Relaxed structures: Cmcm NiB(111) on Pm-3m ScPd3(100)

4 cells of NiB(111) on 4 of ScPd3(100), with [1-10] along [010]; the film is strained by +1.5% and −1.6% in the plane and +0.2% along its normal. The learned potential PET-MAD placed the film on the substrate, for up to three pairs of terminations. DFT then relaxed up to 6 Å on each side of the interface, with the rest of the substrate held and the rest of the film rigid, and the same atoms of each slab alone.

The interface (48 B, 48 Ni, 36 Pd and 12 Sc atoms), relaxed in r2SCAN+rVV10:
144
Lattice="3.9657 0 0 0 15.8629 0 0 0 35.84" pbc="T T F"
Pd 1.98 0.001 6.775
Pd 3.964 1.983 6.775
Pd 1.98 3.967 6.775
Pd 3.964 5.949 6.775
Pd 1.98 7.932 6.775
Pd 3.964 9.915 6.775
Pd 1.98 11.898 6.775
Pd 3.964 13.88 6.775
Sc 0 0.001 8.631
Sc 0 3.966 8.631
Sc 0 7.932 8.631
Sc 0 11.898 8.631
Pd 1.982 1.985 8.704
Pd 1.982 5.95 8.704
Pd 1.982 9.916 8.704
Pd 1.982 13.882 8.704
Pd 1.981 0 10.664
Pd 3.965 1.983 10.664
Pd 1.981 3.966 10.664
Pd 3.965 5.949 10.664
Pd 1.981 7.932 10.664
Pd 3.965 9.915 10.664
Pd 1.981 11.897 10.664
Pd 3.965 13.88 10.664
Sc 3.938 0.004 12.585
Pd 1.949 1.991 12.636
Sc 3.949 3.966 12.587
Pd 1.992 5.948 12.643
Sc 0.02 7.928 12.58
Pd 1.999 9.913 12.626
Sc 0.007 11.902 12.573
Pd 1.978 13.896 12.62
Pd 1.912 -0.001 14.613
Pd 3.875 1.954 14.616
Pd 1.941 3.961 14.629
Pd 0.043 5.967 14.632
Pd 2.041 7.931 14.62
Pd 0.036 9.929 14.58
Pd 1.997 11.911 14.584
Pd 3.952 13.862 14.592
Sc 3.869 3.929 16.407
Sc 0.141 7.996 16.487
Pd 2.053 9.96 16.521
Sc 3.815 15.772 16.502
Sc 0.058 11.896 16.552
Pd 1.961 13.834 16.563
Pd 1.698 1.913 16.692
Pd 2.165 5.989 16.681
B 0.486 1.387 18.447
B 2.339 9.208 18.418
B 3.311 5.352 18.46
B 1.359 13.241 18.458
Ni 2.344 11.366 18.732
Ni 1.474 15.358 18.703
Ni 0.485 3.381 18.815
Ni 3.293 7.364 18.821
Ni 0.323 9.757 18.925
B 2.427 3.961 19.035
Ni 3.344 13.769 18.98
B 3.454 0.035 19.061
Ni 2.443 1.855 19.117
Ni 1.27 5.777 19.092
B 1.304 7.905 19.099
B 0.357 11.903 19.106
B 1.254 11.06 20.433
B 0.332 15.04 20.416
B 3.284 3.166 20.485
B 2.198 7.11 20.502
Ni 0.392 1.306 20.641
Ni 3.295 5.275 20.646
Ni 2.317 9.229 20.602
Ni 1.358 13.196 20.614
Ni 1.304 3.664 21.115
Ni 0.263 7.631 21.097
Ni 3.266 11.586 21.05
Ni 2.316 15.551 21.057
B 2.343 1.809 21.21
B 1.298 5.768 21.22
B 0.322 9.74 21.166
B 3.325 13.711 21.159
B 3.255 0.957 22.476
B 2.256 4.935 22.49
B 1.257 8.905 22.46
B 0.265 12.861 22.453
Ni 3.288 3.086 22.637
Ni 2.286 7.057 22.639
Ni 1.3 11.025 22.619
Ni 0.318 14.985 22.611
Ni 1.237 1.473 23.038
Ni 0.246 5.439 23.038
Ni 3.22 9.404 23.038
Ni 2.229 13.37 23.038
B 1.285 3.595 23.194
B 0.294 7.56 23.194
B 3.268 11.526 23.194
B 2.277 15.492 23.194
B 2.2 2.751 24.468
B 1.208 6.717 24.468
B 0.217 10.683 24.468
B 3.191 14.648 24.468
Ni 3.239 0.911 24.624
Ni 2.247 4.877 24.624
Ni 1.256 8.842 24.624
Ni 0.264 12.808 24.624
Ni 0.206 3.262 25.048
Ni 3.181 7.228 25.048
Ni 2.189 11.193 25.048
Ni 1.198 15.159 25.048
B 1.241 1.413 25.178
B 0.25 5.378 25.178
B 3.224 9.344 25.178
B 2.232 13.31 25.178
B 2.164 0.567 26.47
B 1.173 4.532 26.47
B 0.181 8.498 26.47
B 3.155 12.464 26.47
Ni 2.176 2.688 26.58
Ni 1.184 6.653 26.58
Ni 0.193 10.619 26.58
Ni 3.167 14.585 26.58
Ni 0.172 1.098 26.975
Ni 3.146 5.064 26.975
Ni 2.155 9.029 26.975
Ni 1.163 12.995 26.975
B 0.217 3.194 27.217
B 3.192 7.16 27.217
B 2.2 11.126 27.217
B 1.209 15.091 27.217
Ni 2.145 0.534 28.61
Ni 1.153 4.499 28.61
Ni 0.162 8.465 28.61
Ni 3.136 12.431 28.61
B 1.123 2.36 28.657
B 0.132 6.326 28.657
B 3.106 10.291 28.657
B 2.115 14.257 28.657
Ni 3.108 2.918 28.911
Ni 2.117 6.884 28.911
Ni 1.125 10.85 28.911
Ni 0.134 14.816 28.911
B 0.109 1.003 29.095
B 3.083 4.969 29.095
B 2.092 8.934 29.095
B 1.101 12.9 29.095

The strained slab of Cmcm NiB(111) alone (48 B and 48 Ni atoms), relaxed in r2SCAN+rVV10:
96
Lattice="3.9657 0 0 0 15.8629 0 0 0 24" pbc="T T F"
B 0.352 1.363 6.714
B 3.326 5.329 6.714
B 2.335 9.295 6.714
B 1.343 13.261 6.714
Ni 0.346 3.422 6.91
Ni 3.32 7.388 6.91
Ni 2.329 11.353 6.91
Ni 1.337 15.319 6.91
Ni 2.291 1.82 7.203
B 2.323 3.961 7.162
Ni 1.3 5.786 7.203
B 1.332 7.927 7.162
Ni 0.308 9.751 7.203
B 0.34 11.893 7.162
Ni 3.283 13.717 7.203
B 3.315 15.859 7.162
B 3.23 3.131 8.581
B 2.238 7.097 8.581
B 1.247 11.063 8.581
B 0.256 15.029 8.581
Ni 0.325 1.279 8.837
Ni 3.299 5.245 8.837
Ni 2.308 9.211 8.836
Ni 1.316 13.176 8.837
Ni 1.271 3.641 9.24
Ni 0.28 7.607 9.24
Ni 3.254 11.572 9.24
Ni 2.263 15.538 9.24
B 2.296 1.796 9.36
B 1.304 5.762 9.36
B 0.313 9.728 9.36
B 3.287 13.693 9.36
B 3.222 0.954 10.643
B 2.231 4.92 10.643
B 1.239 8.886 10.643
B 0.248 12.851 10.643
Ni 3.266 3.078 10.784
Ni 2.275 7.043 10.784
Ni 1.283 11.009 10.784
Ni 0.292 14.975 10.784
Ni 1.22 1.463 11.207
Ni 0.228 5.429 11.207
Ni 3.202 9.395 11.207
Ni 2.211 13.36 11.207
B 1.268 3.585 11.363
B 0.276 7.551 11.363
B 3.251 11.517 11.363
B 2.259 15.482 11.363
B 2.182 2.742 12.637
B 1.19 6.707 12.637
B 0.199 10.673 12.637
B 3.173 14.639 12.637
Ni 3.221 0.901 12.793
Ni 2.229 4.867 12.793
Ni 1.238 8.833 12.793
Ni 0.247 12.798 12.793
Ni 0.189 3.252 13.217
Ni 3.163 7.218 13.217
Ni 2.172 11.184 13.217
Ni 1.18 15.149 13.217
B 1.223 1.403 13.348
B 0.232 5.369 13.348
B 3.206 9.334 13.348
B 2.215 13.3 13.348
B 2.146 0.557 14.639
B 1.155 4.523 14.639
B 0.163 8.488 14.639
B 3.138 12.454 14.639
Ni 2.158 2.678 14.749
Ni 1.167 6.644 14.749
Ni 0.175 10.609 14.749
Ni 3.15 14.575 14.749
Ni 0.154 1.088 15.144
Ni 3.129 5.054 15.144
Ni 2.137 9.02 15.144
Ni 1.146 12.985 15.144
B 0.2 3.184 15.386
B 3.174 7.15 15.386
B 2.182 11.116 15.386
B 1.191 15.082 15.386
Ni 2.127 0.524 16.779
B 1.106 2.35 16.826
Ni 1.136 4.49 16.779
B 0.114 6.316 16.826
Ni 0.144 8.455 16.779
B 3.089 10.282 16.826
Ni 3.119 12.421 16.779
B 2.097 14.248 16.826
Ni 3.09 2.909 17.08
Ni 2.099 6.874 17.08
Ni 1.107 10.84 17.08
Ni 0.116 14.806 17.08
B 0.091 0.993 17.264
B 3.066 4.959 17.264
B 2.074 8.925 17.264
B 1.083 12.89 17.264

The interface (48 B, 48 Ni, 36 Pd and 12 Sc atoms), relaxed in r2SCAN+rVV10:
144
Lattice="3.9657 0 0 0 15.8629 0 0 0 35.84" pbc="T T F"
Sc 0 0 6.809
Pd 1.977 1.98 6.813
Sc 0 3.966 6.809
Pd 1.977 5.946 6.813
Sc 0 7.931 6.809
Pd 1.977 9.912 6.813
Sc 0 11.897 6.809
Pd 1.977 13.877 6.813
Pd 1.982 -0.001 8.73
Pd 3.964 1.98 8.73
Pd 1.982 3.965 8.73
Pd 3.964 5.946 8.73
Pd 1.982 7.931 8.73
Pd 3.964 9.912 8.73
Pd 1.982 11.896 8.73
Pd 3.964 13.878 8.73
Pd 1.982 1.984 10.722
Sc 0 3.964 10.744
Pd 1.982 5.95 10.722
Sc 0 7.93 10.744
Pd 1.982 9.915 10.722
Sc 0 11.895 10.744
Pd 1.982 13.881 10.722
Sc 0 15.861 10.744
Pd 1.982 0.015 12.709
Pd 3.947 1.984 12.72
Pd 1.964 3.966 12.72
Pd 3.957 5.942 12.716
Pd 1.986 7.921 12.697
Pd 0.011 9.91 12.675
Pd 1.993 11.893 12.684
Pd 0.008 13.885 12.678
Pd 2.005 9.895 14.637
Sc 0.015 11.905 14.61
Pd 2.009 13.866 14.639
Sc 0.016 15.818 14.636
Pd 1.947 1.991 14.714
Sc 3.927 3.934 14.677
Pd 1.964 5.948 14.682
Sc 0.003 7.972 14.664
Pd 2.035 11.899 16.528
Pd 1.983 15.788 16.543
Pd 3.942 6.059 16.57
Pd 0.049 10.031 16.624
Pd 1.856 4.002 16.726
Pd 2.002 8.05 16.742
Pd 3.824 1.918 16.779
Pd 0.089 13.819 16.822
B 2.522 10.7 18.208
B 1.533 14.741 18.305
B 0.667 2.942 18.382
B 3.375 6.856 18.376
Ni 1.55 1.044 18.761
Ni 0.522 4.906 18.808
Ni 3.465 8.846 18.795
Ni 2.512 12.906 18.766
B 1.47 9.375 18.891
B 3.53 1.528 19.02
B 2.481 5.44 19.01
Ni 0.496 11.246 18.977
B 0.508 13.397 19.004
Ni 3.472 15.277 19.027
Ni 2.544 3.325 19.106
Ni 1.404 7.247 19.081
B 0.451 0.666 20.409
B 2.354 8.604 20.421
B 1.406 12.547 20.391
B 3.396 4.648 20.456
Ni 2.46 10.712 20.517
Ni 1.478 14.678 20.538
Ni 0.51 2.776 20.589
Ni 3.422 6.752 20.596
Ni 2.442 1.166 21.038
Ni 3.408 13.065 21.042
Ni 1.425 5.144 21.067
Ni 0.411 9.109 21.053
B 0.465 11.214 21.106
B 3.457 15.186 21.132
B 2.47 3.293 21.18
B 1.433 7.264 21.167
B 3.386 2.445 22.439
B 2.381 6.424 22.436
B 1.392 10.385 22.403
B 0.406 14.343 22.416
Ni 0.445 0.604 22.579
Ni 3.413 4.578 22.598
Ni 2.411 8.544 22.591
Ni 1.426 12.498 22.577
Ni 1.363 2.958 22.99
Ni 0.371 6.924 22.99
Ni 3.346 10.89 22.99
Ni 2.354 14.856 22.99
B 2.402 1.115 23.146
B 1.411 5.08 23.146
B 0.419 9.046 23.146
B 3.394 13.012 23.146
B 3.317 0.271 24.42
B 2.325 4.237 24.42
B 1.334 8.203 24.42
B 0.342 12.168 24.42
Ni 3.364 2.397 24.576
Ni 2.373 6.362 24.576
Ni 1.381 10.328 24.576
Ni 0.39 14.294 24.576
Ni 1.323 0.782 25
Ni 0.332 4.747 25
Ni 3.306 8.713 25
Ni 2.315 12.679 25
B 1.366 2.898 25.131
B 0.375 6.864 25.131
B 3.349 10.83 25.131
B 2.358 14.795 25.131
B 2.29 2.052 26.422
B 1.298 6.018 26.422
B 0.307 9.984 26.422
B 3.281 13.95 26.422
Ni 3.293 0.207 26.532
Ni 2.301 4.173 26.532
Ni 1.31 8.139 26.532
Ni 0.319 12.105 26.532
Ni 0.298 2.584 26.927
Ni 3.272 6.549 26.927
Ni 2.28 10.515 26.927
Ni 1.289 14.481 26.927
B 1.334 0.714 27.169
B 0.343 4.68 27.169
B 3.317 8.646 27.169
B 2.326 12.611 27.169
Ni 2.271 2.019 28.563
B 1.249 3.846 28.609
Ni 1.279 5.985 28.563
B 0.258 7.811 28.609
Ni 0.288 9.951 28.563
B 3.232 11.777 28.609
Ni 3.262 13.917 28.563
B 2.24 15.743 28.609
Ni 0.259 0.438 28.863
Ni 3.234 4.404 28.863
Ni 2.242 8.37 28.863
Ni 1.251 12.336 28.863
B 0.235 2.489 29.047
B 3.209 6.454 29.047
B 2.218 10.42 29.047
B 1.226 14.386 29.047
